Relaxed structures: Fm-3m PbS(100) on P63/mmc InSe(0001)

5 cells of PbS(100) on 6 of InSe(0001), with [011] along [11-20]; the film is strained by −0.5% and −4.2% in the plane and +0.9% along its normal. The learned potential PET-MAD placed the film on the substrate, for up to three pairs of terminations. DFT then relaxed up to 6 Å on each side of the interface, with the rest of the substrate held and the rest of the film rigid, and the same atoms of each slab alone.

The interface (36 In, 40 Pb, 40 S and 36 Se atoms), relaxed in r2SCAN+rVV10:
152
Lattice="4.0256 0 0 0 20.9178 0 0 0 60.48" pbc="T T F"
Se 0.006 2.33 6.975
Se 2.019 5.816 6.975
Se 0.006 9.303 6.975
Se 2.019 12.789 6.975
Se 0.006 16.275 6.975
Se 2.019 19.762 6.975
In 2.019 1.17 8.244
In 0.006 4.656 8.244
In 2.019 8.142 8.244
In 0.006 11.629 8.244
In 2.019 15.115 8.244
In 0.006 18.601 8.244
In 2.013 1.162 11.042
In 0 4.648 11.042
In 2.013 8.135 11.042
In 0 11.621 11.042
In 2.013 15.107 11.042
In 0 18.594 11.042
Se 0 2.324 12.31
Se 2.013 5.811 12.31
Se 0 9.297 12.31
Se 2.013 12.783 12.31
Se 0 16.269 12.31
Se 2.013 19.756 12.31
Se 2.013 1.162 15.439
Se 0 4.648 15.439
Se 2.013 8.135 15.439
Se 0 11.621 15.439
Se 2.013 15.107 15.439
Se 0 18.594 15.439
In 0 2.324 16.707
In 2.013 5.811 16.707
In 0 9.297 16.707
In 2.013 12.783 16.707
In 0 16.269 16.707
In 2.013 19.756 16.707
In 0 2.324 19.498
In 2.013 5.811 19.498
In 0 9.297 19.498
In 2.013 12.783 19.498
In 0 16.269 19.498
In 2.013 19.756 19.498
Se 2.013 1.162 20.765
Se 0 4.648 20.765
Se 2.013 8.135 20.765
Se 0 11.621 20.765
Se 2.013 15.107 20.765
Se 0 18.594 20.765
Se 0 2.324 23.894
Se 2.013 5.811 23.894
Se 0 9.297 23.894
Se 2.013 12.783 23.894
Se 0 16.269 23.894
Se 2.013 19.756 23.894
In 0 4.648 25.15
In 2.013 1.169 25.164
In 2.013 8.136 25.158
In 0 11.618 25.154
In 2.013 15.106 25.163
In 0 18.598 25.16
In 0.001 4.65 27.925
In 2.012 8.128 27.942
In 4.025 11.601 27.941
In 2.012 1.183 27.955
In 2.012 15.083 27.959
In 4.025 18.62 27.955
Se 4.025 2.337 29.226
Se 2.014 5.802 29.201
Se 4.025 9.281 29.222
Se 2.012 12.757 29.227
Se 4.024 16.273 29.206
Se 2.012 19.78 29.233
Pb 4.001 3.821 32.528
Pb 4.002 7.997 32.538
Pb 4.002 12.188 32.494
Pb 4.002 20.548 32.476
S 1.989 1.728 32.608
S 1.989 10.088 32.608
S 1.989 14.285 32.625
Pb 4.002 16.367 32.61
S 1.989 18.453 32.636
S 1.988 5.91 32.7
S 4.001 3.809 35.342
S 4.001 12.188 35.306
S 4.001 20.549 35.293
Pb 1.989 1.719 35.402
S 4.001 8.008 35.356
Pb 1.989 10.097 35.405
Pb 1.989 14.27 35.429
S 4.002 16.367 35.437
Pb 1.989 18.468 35.431
Pb 1.988 5.907 35.452
S 1.988 1.727 38.495
Pb 4.001 3.819 38.495
S 1.988 5.911 38.495
Pb 4.001 8.003 38.495
S 1.988 10.094 38.495
Pb 4.001 12.186 38.495
S 1.988 14.278 38.495
Pb 4.001 16.37 38.495
S 1.988 18.462 38.495
Pb 4.001 20.553 38.495
Pb 1.988 1.727 41.492
S 4.001 3.819 41.492
Pb 1.988 5.911 41.492
S 4.001 8.003 41.492
Pb 1.988 10.094 41.492
S 4.001 12.186 41.492
Pb 1.988 14.278 41.492
S 4.001 16.37 41.492
Pb 1.988 18.462 41.492
S 4.001 20.553 41.492
S 1.988 1.727 44.489
Pb 4.001 3.819 44.489
S 1.988 5.911 44.489
Pb 4.001 8.003 44.489
S 1.988 10.094 44.489
Pb 4.001 12.186 44.489
S 1.988 14.278 44.489
Pb 4.001 16.37 44.489
S 1.988 18.462 44.489
Pb 4.001 20.553 44.489
Pb 1.988 1.727 47.487
S 4.001 3.819 47.487
Pb 1.988 5.911 47.487
S 4.001 8.003 47.487
Pb 1.988 10.094 47.487
S 4.001 12.186 47.487
Pb 1.988 14.278 47.487
S 4.001 16.37 47.487
Pb 1.988 18.462 47.487
S 4.001 20.553 47.487
Pb 4.004 3.819 50.592
Pb 4.004 8.003 50.592
Pb 4.004 12.186 50.592
Pb 4.004 16.37 50.592
Pb 4.004 20.553 50.592
S 1.992 1.727 50.659
S 1.992 5.91 50.659
S 1.992 10.094 50.659
S 1.992 14.277 50.659
S 1.992 18.461 50.659
S 4.004 3.82 53.386
S 4.004 8.004 53.386
S 4.004 12.188 53.386
S 4.004 16.371 53.386
S 4.004 20.555 53.386
Pb 1.991 1.722 53.47
Pb 1.991 5.906 53.47
Pb 1.991 10.089 53.47
Pb 1.991 14.273 53.47
Pb 1.991 18.456 53.47

The strained slab of Fm-3m PbS(100) alone (40 Pb and 40 S atoms), relaxed in r2SCAN+rVV10:
80
Lattice="4.0256 0 0 0 20.9178 0 0 0 34.56" pbc="T T F"
Pb 4.001 3.82 6.802
Pb 3.997 8.007 6.799
Pb 4 12.188 6.802
Pb 4 16.369 6.802
Pb 4 20.555 6.801
S 1.989 1.738 6.886
S 1.985 5.921 6.886
S 1.986 10.106 6.886
S 1.987 14.288 6.886
S 1.987 18.471 6.886
S 4.002 3.827 9.612
S 4 8.009 9.614
S 4.001 12.196 9.612
S 4 16.379 9.613
S 4.001 20.561 9.612
Pb 1.987 1.735 9.679
Pb 1.987 5.92 9.68
Pb 1.986 10.101 9.678
Pb 1.986 14.287 9.677
Pb 1.987 18.471 9.68
S 1.984 1.735 12.786
Pb 3.996 3.827 12.786
S 1.984 5.919 12.786
Pb 3.996 8.011 12.786
S 1.984 10.102 12.786
Pb 3.996 12.194 12.786
S 1.984 14.286 12.786
Pb 3.996 16.378 12.786
S 1.984 18.47 12.786
Pb 3.996 20.561 12.786
Pb 1.984 1.735 15.783
S 3.996 3.827 15.783
Pb 1.984 5.919 15.783
S 3.996 8.011 15.783
Pb 1.984 10.102 15.783
S 3.996 12.194 15.783
Pb 1.984 14.286 15.783
S 3.996 16.378 15.783
Pb 1.984 18.47 15.783
S 3.996 20.561 15.783
S 1.984 1.735 18.781
Pb 3.996 3.827 18.781
S 1.984 5.919 18.781
Pb 3.996 8.011 18.781
S 1.984 10.102 18.781
Pb 3.996 12.194 18.781
S 1.984 14.286 18.781
Pb 3.996 16.378 18.781
S 1.984 18.47 18.781
Pb 3.996 20.561 18.781
Pb 1.984 1.735 21.778
S 3.996 3.827 21.778
Pb 1.984 5.919 21.778
S 3.996 8.011 21.778
Pb 1.984 10.102 21.778
S 3.996 12.194 21.778
Pb 1.984 14.286 21.778
S 3.996 16.378 21.778
Pb 1.984 18.47 21.778
S 3.996 20.561 21.778
S 1.988 1.735 24.95
Pb 3.999 3.827 24.883
S 1.988 5.918 24.95
Pb 3.999 8.011 24.883
S 1.988 10.102 24.95
Pb 3.999 12.194 24.883
S 1.988 14.286 24.95
Pb 3.999 16.378 24.883
S 1.988 18.469 24.95
Pb 3.999 20.561 24.883
S 4 3.829 27.677
S 4 8.012 27.677
S 4 12.196 27.677
S 4 16.379 27.677
S 4 20.563 27.677
Pb 1.987 1.73 27.761
Pb 1.987 5.914 27.761
Pb 1.987 10.098 27.761
Pb 1.987 14.281 27.761
Pb 1.987 18.465 27.761
